Relaxed surfaces of HfSn2S4 (C2/m)

Miller indices refer to the conventional cell with roughly a = 13.0 Å, b = 3.8 Å, c = 7.4 Å, beta = 103.7°. A slab's termination, or an adsorbate's site, needn't be the most stable one. Unless it was free, the lattice is the bulk crystal's, which may come from another functional.

A (001) slab (2 Hf, 8 S and 4 Sn atoms), relaxed in r2SCAN+rVV10:
14
Lattice="3.7214 0 0 -1.8607 6.3942 0 0 0 27.8478" pbc="T T F"
S 1.861 5.873 7.493
Sn 0 4.083 7.862
S 1.861 1.784 9.639
Hf 0 0.068 9.935
S 0 4.748 10.369
Sn 1.861 2.423 12.238
S 0 0.619 12.446
S 1.861 1.798 15.402
Sn 1.861 6.388 15.61
S 0 4.064 17.479
Hf 1.861 2.35 17.913
S 0 0.633 18.209
Sn 0 4.729 19.986
S 1.861 2.939 20.354
